Relaxed structures from a DFT study of these cases:
- Ti on In's site with added H near the interface of amorphous Al2O3 on bixbyite In2O3(001)
- Ti on In's site near the interface of amorphous Al2O3 on bixbyite In2O3(001)

They can include metastable forms and reference structures, such as a clean host or a free molecule. Learned potentials proposed many of the starting structures, and made any amorphous part.

A periodic cell (Al44HIn47O138Ti, charge +2), relaxed in r2SCAN:
231
Lattice="10.1571 0 0 0 10.1571 0 0 0 26.5713" pbc="T T T"
O 6.497 4.038 0.127
O 1.975 4.545 0.284
O 3.884 9.489 0.349
In 2.687 7.784 0.938
In 7.884 2.707 1.108
In 0.086 4.984 1.064
In 7.6 7.766 1.126
In 0.22 9.842 1.051
In 5.299 0.588 1.238
In 2.712 2.799 1.222
In 5.347 5.441 1.245
O 9.324 1.25 2.097
O 1.195 6.447 2.149
O 6.314 9.11 2.132
O 4.206 4.048 2.24
O 4.007 6.804 2.334
O 1.72 9.18 2.415
O 3.67 1.352 2.549
O 8.752 4.144 2.489
O 6.795 6.349 2.527
O 9.073 8.664 2.471
O 6.513 1.754 2.63
O 1.388 3.634 2.688
In 7.832 0.131 3.303
In 2.656 5.256 3.295
In 0.48 7.776 3.638
In 5.522 7.77 3.646
In 9.984 2.683 3.661
In 4.92 2.688 3.752
In 2.663 0.171 3.974
In 7.797 5.236 4.048
O 4.014 8.74 4.75
O 1.35 1.723 4.849
O 6.44 3.696 4.832
O 9.117 6.816 4.833
O 8.748 1.276 4.87
O 3.65 4.154 4.925
O 1.735 6.355 4.89
O 6.802 9.204 4.854
O 6.327 6.453 5.249
O 1.256 9.12 5.213
O 4.098 1.356 5.291
O 9.217 4.039 5.278
In 0.154 0.509 6.2
In 2.687 2.723 6.223
In 7.777 2.694 6.196
In 5.211 4.916 6.221
In 0.171 5.591 6.212
In 2.687 7.787 6.183
In 7.761 7.792 6.192
In 5.238 9.976 6.173
O 6.345 1.361 7.179
O 4.102 6.449 7.208
O 9.192 9.137 7.179
O 1.264 4.065 7.28
O 3.656 9.21 7.53
O 1.705 1.304 7.597
O 6.797 4.123 7.552
O 8.756 6.38 7.62
O 1.354 6.839 7.649
O 6.43 8.759 7.623
O 9.098 1.743 7.663
O 4.002 3.69 7.72
In 7.76 0.163 8.392
In 2.666 5.277 8.442
In 5.591 2.7 8.728
In 4.894 7.802 8.713
In 9.978 7.816 8.72
In 0.47 2.708 8.753
In 2.692 0.169 9.059
In 7.756 5.233 9.061
O 6.474 6.829 9.834
O 6.818 1.286 9.947
O 4.041 1.732 9.884
O 9.16 3.723 9.931
O 1.341 8.775 9.889
O 8.738 9.168 9.939
O 3.657 6.392 9.962
O 1.558 4.304 10.137
O 6.374 4.065 10.308
O 4.118 9.168 10.287
O 1.247 1.399 10.364
O 9.341 6.36 10.442
In 2.724 7.853 11.247
In 5.216 0.538 11.312
In 2.783 2.706 11.253
In 7.779 2.728 11.274
Ti 0.058 4.954 11.252
In 5.266 5.625 11.251
In 7.724 7.816 11.297
In 0.127 9.979 11.308
H 0.581 2.582 11.955
O 4.071 4.099 12.155
O 6.289 9.149 12.242
O 9.164 1.405 12.384
O 1.137 6.168 12.376
O 1.074 3.24 12.494
O 8.874 4.307 12.495
O 6.417 1.857 12.637
O 6.788 6.379 12.591
O 4.039 6.939 12.653
O 9.107 8.771 12.65
O 1.679 9.083 12.66
O 3.611 1.297 12.796
In 2.83 5.393 13.405
In 7.657 0.137 13.451
In 0.39 7.678 13.82
In 4.885 2.697 13.891
In 5.523 7.768 13.957
In 9.89 2.653 14.09
In 7.838 5.325 14.125
In 2.552 0.035 14.274
O 3.638 4.119 14.773
O 8.88 6.981 14.86
O 6.992 8.957 14.899
O 4.146 9.024 14.992
O 1.046 1.361 15.089
O 6.693 3.556 15.072
O 8.649 1.142 15.21
O 5.776 1.198 15.181
O 6.02 6.086 15.199
O 2.131 6.3 15.219
O 9.3 4.21 15.294
O 1.097 8.879 15.436
Al 7.193 1.981 15.806
Al 8.008 8.072 15.979
Al 0.01 0.124 16.138
Al 4.752 0.109 16.105
O 3.324 1.149 16.232
Al 6.047 4.735 16.287
Al 3.009 4.874 16.29
O 1.525 3.842 16.385
Al 10.155 4.763 16.742
Al 1.666 7.279 16.688
Al 1.911 2.078 16.754
O 9.132 9.054 16.948
O 4.607 4.073 17.073
O 0.09 6.492 17.174
O 7.047 7.555 17.341
O 7.482 4.85 17.391
O 0.633 1.062 17.55
O 7.256 2.054 17.551
O 2.814 6.081 17.621
O 5.572 9.869 17.577
O 1.457 8.489 18.022
O 9.746 3.909 18.318
O 2.447 2.797 18.439
Al 7.599 6.297 18.419
Al 9.867 8.133 18.402
Al 7.989 3.424 18.453
Al 4.175 3.2 18.559
Al 5.848 8.267 18.586
Al 6.486 0.796 18.727
O 4.125 7.965 18.945
Al 0.755 0.703 19.304
O 4.99 1.796 19.357
Al 1.093 3.591 19.363
Al 3.323 6.199 19.398
O 6.214 6.59 19.402
Al 2.603 8.712 19.357
O 8.909 6.941 19.455
O 4.283 4.566 19.645
O 6.815 9.393 19.598
O 9.739 9.534 19.623
O 6.911 3.92 19.718
O 2.46 0.269 19.754
O 7.707 1.459 20.002
O 0.308 2.199 20.18
O 1.876 4.895 20.235
O 2.093 7.327 20.298
Al 5.941 5.33 20.613
Al 8.228 9.84 20.669
Al 3.941 1.015 20.777
Al 6.504 2.577 20.924
O 4.29 6.267 21.21
Al 8.576 6.787 21.274
Al 3.707 4.243 21.428
O 3.109 2.484 21.503
Al 9.297 2.283 21.599
O 5.554 1.229 21.724
O 7.313 5.683 21.741
Al 1.667 6.173 21.651
O 5.458 3.949 21.791
O 7.904 8.378 21.801
O 3.747 9.502 21.765
O 9.173 0.548 22.015
O 10.06 6.12 22.012
O 7.78 2.963 22.095
Al 4.003 7.724 22.2
O 0.174 3.402 22.524
O 2.508 4.686 22.685
Al 1.853 2.868 22.831
O 1.501 0.983 22.94
O 2.41 7.362 22.863
Al 6.953 4.243 23.092
Al 2.942 0.002 23.2
Al 0.014 0.085 23.401
Al 9.97 4.965 23.419
Al 6.955 8.302 23.35
Al 5.743 1.193 23.476
O 5.231 7.746 23.493
O 0.122 8.581 23.954
O 6.914 10.031 23.98
O 4.118 0.935 24.114
O 6.182 2.738 24.16
O 8.444 4.673 24.177
O 6.133 5.397 24.174
O 7.962 7.38 24.44
Al 1.768 7.718 24.54
O 1.687 3.165 24.613
O 0.869 5.887 24.572
O 2.507 9.364 24.66
O 9.506 1.07 24.78
Al 4.846 6.377 24.891
Al 2.346 4.89 25.167
O 4.127 4.604 25.325
Al 7.502 5.8 25.266
Al 7.939 0.366 25.373
Al 9.461 7.782 25.393
O 3.148 6.827 25.451
Al 0.484 2.264 25.572
Al 5.288 3.285 25.572
Al 3.243 0.487 25.746
O 6.035 6.751 26.294
O 0.889 8.086 26.331
O 8.623 9.16 26.308
O 4.238 2.022 26.432
O 1.607 1.184 26.532
O 6.96 1.184 26.523
O 8.803 6.349 26.548
O 9.61 3.237 26.565

A periodic cell (Al44HIn47O138Ti, charge +2), relaxed in r2SCAN:
231
Lattice="10.1571 0 0 0 10.1571 0 0 0 26.5713" pbc="T T T"
O 6.489 4.042 0.129
O 1.969 4.554 0.285
O 3.874 9.495 0.354
In 2.677 7.792 0.935
In 0.208 9.85 1.049
In 7.876 2.714 1.105
In 0.077 4.99 1.062
In 7.588 7.774 1.121
In 5.289 0.599 1.236
In 2.7 2.808 1.221
In 5.334 5.448 1.242
O 9.314 1.261 2.099
O 6.302 9.12 2.127
O 4.189 4.062 2.241
O 1.18 6.457 2.151
O 3.991 6.814 2.333
O 1.706 9.191 2.416
O 3.655 1.363 2.548
O 8.736 4.157 2.487
O 6.777 6.364 2.521
O 9.057 8.678 2.467
O 6.497 1.767 2.627
O 1.372 3.645 2.686
In 7.818 0.146 3.298
In 2.635 5.271 3.294
In 0.464 7.792 3.635
In 5.497 7.79 3.637
In 4.901 2.7 3.748
In 9.962 2.706 3.661
In 2.639 0.191 3.973
In 7.778 5.256 4.041
O 3.991 8.761 4.75
O 6.415 3.719 4.82
O 9.093 6.84 4.82
O 6.772 9.234 4.848
O 8.72 1.304 4.868
O 1.328 1.75 4.853
O 3.622 4.17 4.925
O 1.714 6.375 4.894
O 6.298 6.477 5.237
O 1.23 9.146 5.215
O 4.069 1.378 5.29
O 9.193 4.063 5.284
In 0.129 0.544 6.195
In 2.662 2.745 6.229
In 7.74 2.719 6.192
In 5.177 4.943 6.204
In 0.143 5.62 6.212
In 2.661 7.815 6.184
In 7.728 7.822 6.173
In 5.208 10.001 6.173
O 6.301 1.396 7.185
O 4.078 6.478 7.204
O 9.15 9.184 7.155
O 1.239 4.099 7.299
O 6.737 4.149 7.534
O 3.624 9.245 7.537
O 1.673 1.332 7.609
O 8.722 6.432 7.587
O 6.399 8.785 7.619
O 9.065 1.777 7.661
O 3.968 3.713 7.721
O 1.327 6.869 7.655
In 7.717 0.202 8.382
In 2.653 5.303 8.438
In 4.855 7.839 8.717
In 9.958 7.903 8.681
In 0.436 2.734 8.755
In 5.542 2.731 8.752
In 7.679 5.297 9.001
In 2.678 0.214 9.081
O 6.429 6.871 9.837
O 6.794 1.331 9.944
O 3.983 1.786 9.936
O 9.114 3.831 9.851
O 1.318 8.828 9.89
O 8.712 9.242 9.931
O 3.632 6.409 9.957
O 1.517 4.328 10.185
O 6.384 4.099 10.305
O 9.282 6.501 10.334
O 4.093 9.196 10.301
O 1.207 1.458 10.386
Ti 0.013 5.128 11.077
In 7.816 2.76 11.241
In 5.187 0.586 11.318
In 5.246 5.629 11.259
In 2.696 7.857 11.258
In 7.683 7.879 11.282
In 0.109 10.029 11.315
In 2.652 2.713 11.355
O 4.071 4.077 12.13
O 6.257 9.181 12.248
O 1.151 6.267 12.271
O 9.156 1.453 12.407
O 9.093 4.378 12.433
O 6.434 1.9 12.61
O 6.833 6.357 12.567
O 9.09 8.808 12.638
O 4.041 6.926 12.653
O 1.675 9.129 12.659
O 3.6 1.319 12.835
H 0.708 4.121 12.862
O 1.445 3.521 13.077
In 2.816 5.349 13.405
In 7.625 0.157 13.467
In 0.398 7.699 13.784
In 4.918 2.724 13.878
In 5.541 7.73 13.955
In 9.948 2.525 14.109
In 7.911 5.31 14.11
In 2.595 0.001 14.29
O 3.89 4.278 14.801
O 8.929 6.971 14.844
O 7.011 8.928 14.889
O 4.185 9.002 15
O 5.827 1.182 15.145
O 1.086 1.272 15.127
O 6.751 3.541 15.056
O 8.676 1.1 15.229
O 9.361 4.157 15.248
O 6.153 6.108 15.21
O 2.122 6.25 15.207
O 1.137 8.818 15.447
Al 7.23 1.971 15.809
Al 8.018 8.033 15.969
Al 4.806 0.099 16.093
Al 0.059 0.059 16.17
O 3.383 1.147 16.233
Al 6.06 4.716 16.25
Al 3.069 4.862 16.289
O 1.603 3.796 16.354
Al 0.059 4.719 16.701
Al 1.671 7.25 16.666
Al 1.957 2.039 16.778
O 9.155 9.005 16.948
O 4.658 4.049 17.106
O 0.115 6.441 17.167
O 7.498 4.832 17.375
O 7.067 7.546 17.35
O 0.67 1.024 17.567
O 7.281 2.036 17.554
O 2.85 6.07 17.609
O 5.609 9.861 17.572
O 1.467 8.455 18.018
O 9.782 3.868 18.278
Al 8.011 3.422 18.434
Al 7.608 6.271 18.41
Al 9.882 8.096 18.409
O 2.474 2.774 18.452
Al 4.202 3.183 18.574
Al 5.869 8.253 18.587
Al 6.511 0.781 18.733
O 4.145 7.958 18.942
Al 0.766 0.68 19.323
Al 2.617 8.695 19.345
O 5.014 1.779 19.369
Al 1.109 3.571 19.358
Al 3.345 6.187 19.393
O 6.227 6.571 19.4
O 8.92 6.91 19.454
O 6.826 9.377 19.605
O 9.752 9.506 19.629
O 6.941 3.904 19.717
O 4.297 4.552 19.656
O 2.474 0.248 19.759
O 7.725 1.436 20.016
O 0.319 2.184 20.183
O 1.882 4.881 20.228
O 2.114 7.313 20.294
Al 5.955 5.314 20.613
Al 8.241 9.822 20.675
Al 3.955 1 20.784
Al 6.519 2.56 20.925
O 4.305 6.258 21.212
Al 8.583 6.772 21.272
Al 3.72 4.231 21.432
O 3.12 2.472 21.508
Al 9.301 2.27 21.597
Al 1.676 6.159 21.643
O 5.564 1.218 21.732
O 7.323 5.668 21.745
O 5.471 3.935 21.791
O 7.912 8.362 21.804
O 3.758 9.495 21.774
O 9.186 0.535 22.018
O 10.069 6.11 22.01
O 7.787 2.947 22.105
Al 4.007 7.715 22.197
O 0.177 3.393 22.522
O 2.514 4.677 22.681
Al 1.857 2.862 22.83
O 1.507 0.98 22.946
O 2.414 7.354 22.859
Al 6.959 4.233 23.094
Al 2.948 10.154 23.203
Al 6.958 8.295 23.349
Al 0.021 0.08 23.406
Al 9.973 4.958 23.417
Al 5.746 1.188 23.481
O 5.234 7.738 23.493
O 0.123 8.575 23.955
O 6.915 10.024 23.982
O 4.12 0.931 24.121
O 6.184 2.732 24.166
O 8.448 4.668 24.18
O 6.134 5.388 24.177
O 7.962 7.375 24.442
Al 1.767 7.713 24.534
O 1.684 3.167 24.614
O 0.869 5.886 24.571
O 2.504 9.361 24.661
O 9.505 1.068 24.781
Al 4.846 6.376 24.886
Al 2.343 4.893 25.168
O 4.123 4.605 25.324
Al 7.502 5.795 25.266
Al 7.936 0.367 25.372
Al 9.46 7.779 25.394
O 3.147 6.827 25.45
Al 0.479 2.268 25.57
Al 5.285 3.288 25.57
Al 3.236 0.489 25.746
O 6.031 6.753 26.292
O 0.883 8.088 26.334
O 8.62 9.16 26.306
O 4.231 2.028 26.434
O 1.6 1.188 26.532
O 6.959 1.184 26.524
O 9.606 3.24 26.566
O 8.798 6.35 26.551

A periodic cell (Al44HIn47O138Ti), relaxed in r2SCAN:
231
Lattice="10.1571 0 0 0 10.1571 0 0 0 26.5713" pbc="T T T"
O 6.48 4.026 0.132
O 1.957 4.521 0.263
O 3.875 9.479 0.348
In 2.674 7.774 0.948
In 7.872 2.697 1.12
In 0.081 4.963 1.081
In 7.599 7.759 1.139
In 0.209 9.837 1.064
In 2.702 2.793 1.234
In 5.286 0.578 1.25
In 5.343 5.437 1.257
O 9.312 1.246 2.097
O 1.194 6.441 2.14
O 6.306 9.101 2.133
O 4.194 4.04 2.236
O 4.002 6.797 2.333
O 1.716 9.174 2.412
O 3.656 1.344 2.549
O 8.736 4.138 2.486
O 6.79 6.343 2.523
O 9.07 8.664 2.467
O 6.498 1.745 2.627
O 1.363 3.637 2.68
In 7.824 0.128 3.326
In 2.649 5.249 3.318
In 9.97 2.678 3.69
In 0.476 7.766 3.652
In 5.515 7.766 3.67
In 4.909 2.682 3.77
In 2.655 0.163 3.996
In 7.784 5.228 4.065
O 1.341 1.711 4.845
O 6.436 3.683 4.829
O 9.103 6.812 4.803
O 3.998 8.731 4.757
O 8.736 1.275 4.876
O 3.643 4.141 4.918
O 1.724 6.357 4.886
O 6.787 9.199 4.855
O 6.313 6.445 5.239
O 1.244 9.116 5.211
O 4.088 1.342 5.285
O 9.202 4.035 5.273
In 0.148 0.498 6.239
In 2.675 2.71 6.246
In 7.765 2.698 6.244
In 5.204 4.908 6.245
In 0.152 5.588 6.233
In 2.667 7.784 6.219
In 7.758 7.792 6.208
In 5.224 9.973 6.211
O 6.327 1.364 7.194
O 1.254 4.051 7.248
O 4.091 6.45 7.202
O 9.187 9.118 7.193
O 3.638 9.214 7.544
O 1.706 1.294 7.6
O 6.768 4.134 7.551
O 8.726 6.382 7.557
O 1.333 6.821 7.649
O 6.407 8.752 7.624
O 9.105 1.723 7.656
O 4 3.674 7.7
In 7.753 0.152 8.415
In 2.664 5.257 8.451
In 0.471 2.71 8.794
In 5.563 2.709 8.791
In 9.945 7.747 8.792
In 4.867 7.802 8.758
In 2.685 0.168 9.111
In 7.741 5.271 9.076
O 9.064 3.753 9.768
O 6.429 6.838 9.847
O 6.81 1.283 9.947
O 1.323 8.748 9.888
O 8.723 9.17 9.948
O 4.005 1.753 9.952
O 3.651 6.376 9.958
O 1.622 4.241 10.065
O 1.272 1.341 10.349
O 6.362 4.061 10.314
O 4.084 9.151 10.322
O 9.251 6.309 10.393
In 5.198 0.54 11.332
In 7.829 2.733 11.255
H 0.128 3.11 11.307
Ti 0.131 4.76 11.297
In 5.248 5.599 11.281
In 2.659 7.786 11.28
In 7.758 7.754 11.305
In 0.122 9.98 11.316
In 2.64 2.693 11.38
O 4.133 4.03 12.162
O 6.293 9.134 12.23
O 1.177 6.319 12.275
O 9.164 1.364 12.399
O 6.439 1.846 12.62
O 8.841 4.245 12.56
O 6.787 6.357 12.612
O 4.02 6.888 12.673
O 9.107 8.755 12.653
O 1.685 9.143 12.661
O 1.412 3.719 12.843
O 3.614 1.303 12.851
In 7.667 0.134 13.436
In 2.75 5.296 13.386
In 4.926 2.749 13.845
In 0.417 7.679 13.782
In 10.025 2.734 13.901
In 5.516 7.753 13.927
In 7.883 5.322 14.144
In 2.562 0.04 14.281
O 3.893 4.314 14.818
O 8.924 6.986 14.873
O 6.979 8.965 14.889
O 4.164 9.036 15.004
O 1.071 1.399 15.069
O 6.731 3.579 15.065
O 8.687 1.128 15.204
O 5.807 1.245 15.189
O 2.116 6.301 15.229
O 9.347 4.163 15.305
O 6.13 6.17 15.257
O 1.102 8.89 15.434
Al 7.259 2.006 15.778
Al 8 8.072 15.95
Al 4.787 0.139 16.084
Al 10.137 0.169 16.084
Al 6.015 4.743 16.232
O 3.353 1.167 16.261
Al 3.065 4.935 16.279
O 1.612 3.868 16.388
Al 1.922 2.087 16.718
Al 0.061 4.774 16.699
Al 1.668 7.321 16.652
O 9.139 9.061 16.924
O 4.638 4.088 17.125
O 0.118 6.502 17.192
O 7.46 4.874 17.375
O 7.069 7.607 17.363
O 0.635 1.076 17.522
O 7.301 2.061 17.547
O 2.861 6.132 17.621
O 5.583 9.895 17.579
O 1.463 8.507 18.021
O 9.767 3.932 18.293
Al 7.998 3.475 18.398
Al 7.588 6.312 18.395
Al 9.865 8.131 18.36
O 2.448 2.78 18.458
Al 4.171 3.196 18.558
Al 5.858 8.295 18.574
Al 6.517 0.811 18.71
O 4.144 8.001 18.976
Al 0.758 0.703 19.263
Al 1.092 3.589 19.344
Al 2.599 8.718 19.349
O 5.016 1.812 19.378
Al 3.372 6.227 19.384
O 6.205 6.588 19.393
O 8.901 6.945 19.446
O 6.818 9.404 19.601
O 9.742 9.533 19.608
O 6.938 3.909 19.715
O 4.283 4.564 19.655
O 2.46 0.27 19.761
O 7.722 1.444 20.034
O 0.301 2.192 20.159
O 1.873 4.873 20.255
O 2.111 7.321 20.292
Al 5.946 5.313 20.593
Al 8.238 9.832 20.658
Al 3.939 1.013 20.771
Al 6.495 2.565 20.909
O 4.296 6.267 21.211
Al 8.569 6.781 21.251
Al 3.693 4.243 21.418
O 3.106 2.478 21.51
Al 9.267 2.268 21.554
Al 1.663 6.166 21.631
O 5.543 1.223 21.732
O 7.31 5.677 21.735
O 5.452 3.944 21.784
O 7.903 8.37 21.797
O 3.743 9.5 21.772
O 9.175 0.538 22.014
O 10.055 6.119 22
O 7.763 2.948 22.102
Al 3.994 7.722 22.192
O 0.153 3.39 22.498
O 2.503 4.679 22.695
Al 1.833 2.861 22.813
O 1.497 0.977 22.944
O 2.402 7.354 22.857
Al 6.941 4.237 23.081
Al 2.941 0.002 23.201
Al 6.949 8.295 23.341
Al 0.008 0.083 23.398
Al 9.96 4.955 23.399
Al 5.739 1.19 23.477
O 5.224 7.742 23.488
O 0.115 8.579 23.953
O 6.909 10.024 23.979
O 4.117 0.926 24.123
O 6.171 2.734 24.166
O 8.436 4.672 24.168
O 6.127 5.393 24.168
O 7.955 7.378 24.437
Al 1.76 7.71 24.535
O 1.661 3.156 24.597
O 0.857 5.88 24.56
O 2.503 9.356 24.656
O 9.496 1.062 24.781
Al 4.836 6.364 24.888
Al 2.331 4.875 25.146
O 4.114 4.59 25.308
Al 7.495 5.798 25.26
Al 7.93 0.358 25.376
O 3.139 6.816 25.444
Al 9.455 7.776 25.394
Al 0.472 2.259 25.573
Al 5.275 3.275 25.576
Al 3.235 0.479 25.749
O 6.025 6.738 26.289
O 0.882 8.079 26.325
O 8.616 9.152 26.307
O 4.225 2.014 26.435
O 1.597 1.177 26.527
O 6.948 1.175 26.521
O 8.795 6.343 26.544
O 9.591 3.229 26.561

A periodic cell (Al44HIn47O138Ti, charge +1, net moment 1 μB), relaxed in r2SCAN:
231
Lattice="10.1571 0 0 0 10.1571 0 0 0 26.5713" pbc="T T T"
O 6.499 4.044 0.115
O 1.972 4.534 0.275
O 3.887 9.486 0.34
In 2.686 7.783 0.942
In 7.883 2.706 1.109
In 0.089 4.975 1.075
In 7.606 7.765 1.131
In 0.218 9.842 1.054
In 5.299 0.585 1.239
In 2.712 2.797 1.228
In 5.353 5.442 1.252
O 9.321 1.251 2.089
O 1.201 6.448 2.141
O 6.316 9.108 2.126
O 4.207 4.045 2.232
O 4.011 6.803 2.328
O 1.723 9.179 2.403
O 3.669 1.35 2.539
O 8.747 4.143 2.483
O 6.801 6.348 2.521
O 9.077 8.665 2.464
O 6.511 1.755 2.62
O 1.38 3.64 2.68
In 7.83 0.13 3.309
In 2.66 5.256 3.305
In 0.482 7.771 3.64
In 9.98 2.684 3.67
In 5.524 7.769 3.653
In 4.919 2.686 3.755
In 2.663 0.17 3.974
In 7.798 5.233 4.053
O 4.009 8.741 4.743
O 1.347 1.719 4.838
O 6.441 3.691 4.829
O 9.116 6.813 4.822
O 8.742 1.276 4.868
O 3.652 4.151 4.918
O 1.735 6.356 4.887
O 6.799 9.201 4.852
O 6.329 6.447 5.238
O 1.252 9.12 5.2
O 4.095 1.351 5.278
O 9.214 4.035 5.277
In 0.149 0.499 6.2
In 2.685 2.716 6.221
In 7.763 2.691 6.209
In 5.22 4.912 6.226
In 0.168 5.591 6.218
In 2.685 7.796 6.189
In 7.761 7.785 6.196
In 5.23 9.974 6.183
O 6.323 1.363 7.189
O 4.115 6.46 7.192
O 9.19 9.128 7.178
O 1.264 4.061 7.279
O 3.655 9.216 7.538
O 1.7 1.294 7.585
O 6.79 4.117 7.569
O 8.757 6.377 7.612
O 1.355 6.843 7.643
O 6.424 8.743 7.619
O 9.079 1.733 7.658
O 4.001 3.686 7.703
In 7.745 0.146 8.385
In 2.691 5.289 8.409
In 0.459 2.691 8.732
In 4.891 7.802 8.735
In 9.981 7.813 8.739
In 5.552 2.696 8.761
In 2.692 0.181 9.078
In 7.769 5.234 9.071
O 6.779 1.247 9.941
O 6.464 6.817 9.862
O 1.333 8.796 9.897
O 8.728 9.179 9.947
O 3.987 1.762 9.953
O 9.2 3.716 9.957
O 3.658 6.387 9.955
O 1.585 4.367 10.106
O 6.41 4.053 10.332
O 4.101 9.159 10.308
O 1.221 1.422 10.354
O 9.338 6.346 10.431
In 7.8 2.639 11.213
Ti 0.215 4.96 11.191
In 5.172 0.536 11.334
In 5.229 5.591 11.265
In 2.697 7.832 11.273
In 7.71 7.831 11.299
In 0.121 10.012 11.312
In 2.629 2.665 11.38
H 8.023 5.09 12.05
O 4.061 4.036 12.143
O 1.155 6.362 12.256
O 6.254 9.126 12.27
O 9.171 1.453 12.418
O 8.703 4.47 12.413
O 6.419 1.843 12.628
O 1.153 3.717 12.647
O 6.844 6.298 12.597
O 4.016 6.864 12.681
O 9.081 8.811 12.66
O 1.674 9.145 12.67
O 3.58 1.305 12.864
In 2.689 5.276 13.355
In 7.636 0.148 13.468
In 0.388 7.718 13.793
In 4.901 2.73 13.866
In 10.052 2.661 13.988
In 5.482 7.747 13.957
In 2.564 0.018 14.302
In 7.835 5.358 14.302
O 3.736 4.209 14.778
O 8.899 7.027 14.894
O 6.958 8.954 14.908
O 4.148 9.018 15.031
O 1.087 1.37 15.106
O 6.706 3.573 15.102
O 8.688 1.136 15.221
O 5.805 1.218 15.18
O 2.064 6.278 15.195
O 9.355 4.182 15.251
O 6.023 6.12 15.266
O 1.088 8.882 15.451
Al 7.237 1.991 15.799
Al 8 8.115 15.991
Al 4.785 0.123 16.105
Al 10.152 0.152 16.131
O 3.359 1.156 16.279
Al 6.002 4.726 16.305
Al 3.018 4.901 16.264
O 1.565 3.835 16.386
Al 0.035 4.756 16.711
Al 1.643 7.291 16.657
Al 1.932 2.071 16.764
O 9.132 9.076 16.966
O 4.59 4.063 17.101
O 0.087 6.481 17.184
O 7.473 4.858 17.381
O 7.065 7.577 17.36
O 0.639 1.065 17.552
O 7.277 2.053 17.552
O 2.826 6.106 17.595
O 5.594 9.874 17.582
O 1.454 8.484 18.022
O 9.751 3.907 18.291
Al 7.992 3.439 18.433
Al 7.608 6.302 18.413
Al 9.867 8.137 18.402
O 2.438 2.782 18.462
Al 4.161 3.187 18.57
Al 5.854 8.272 18.589
Al 6.502 0.797 18.728
O 4.133 7.97 18.948
Al 0.758 0.704 19.301
Al 2.605 8.712 19.345
O 5 1.796 19.367
Al 1.082 3.592 19.353
Al 3.319 6.198 19.381
O 6.216 6.583 19.395
O 8.911 6.943 19.46
O 4.275 4.562 19.649
O 6.814 9.393 19.611
O 9.744 9.534 19.631
O 6.92 3.915 19.713
O 2.462 0.265 19.757
O 7.713 1.45 20.015
O 0.3 2.2 20.176
O 1.859 4.906 20.213
O 2.104 7.33 20.297
Al 5.944 5.327 20.607
Al 8.231 9.836 20.675
Al 3.945 1.01 20.779
Al 6.503 2.572 20.92
O 4.297 6.264 21.21
Al 8.576 6.786 21.274
Al 3.714 4.244 21.427
O 3.113 2.483 21.502
Al 9.289 2.278 21.59
Al 1.666 6.172 21.64
O 5.554 1.227 21.729
O 7.315 5.679 21.736
O 5.461 3.946 21.785
O 7.906 8.374 21.805
O 3.751 9.501 21.766
O 9.174 0.546 22.02
O 10.06 6.119 22.01
O 7.777 2.96 22.095
Al 4.001 7.721 22.195
O 0.168 3.398 22.515
O 2.5 4.685 22.664
Al 1.848 2.866 22.82
O 1.503 0.981 22.933
O 2.409 7.361 22.858
Al 6.953 4.242 23.09
Al 2.944 0 23.198
Al 0.017 0.084 23.402
Al 9.97 4.961 23.415
Al 6.953 8.299 23.352
Al 5.744 1.192 23.478
O 5.229 7.747 23.489
O 0.12 8.578 23.949
O 6.915 10.029 23.98
O 4.118 0.933 24.113
O 6.18 2.739 24.157
O 8.443 4.672 24.173
O 6.134 5.399 24.166
O 7.961 7.375 24.438
Al 1.766 7.716 24.539
O 1.682 3.166 24.6
O 0.871 5.883 24.564
O 2.504 9.364 24.655
O 9.508 1.07 24.777
Al 4.844 6.371 24.888
Al 2.343 4.889 25.165
O 4.123 4.598 25.301
Al 7.498 5.794 25.269
Al 7.941 0.366 25.373
O 3.147 6.821 25.445
Al 9.46 7.779 25.392
Al 0.486 2.267 25.571
Al 5.286 3.284 25.57
Al 3.242 0.487 25.745
O 6.032 6.746 26.287
O 0.889 8.081 26.321
O 8.624 9.159 26.303
O 4.237 2.023 26.426
O 1.609 1.185 26.523
O 6.957 1.188 26.513
O 8.803 6.347 26.544
O 9.607 3.239 26.557
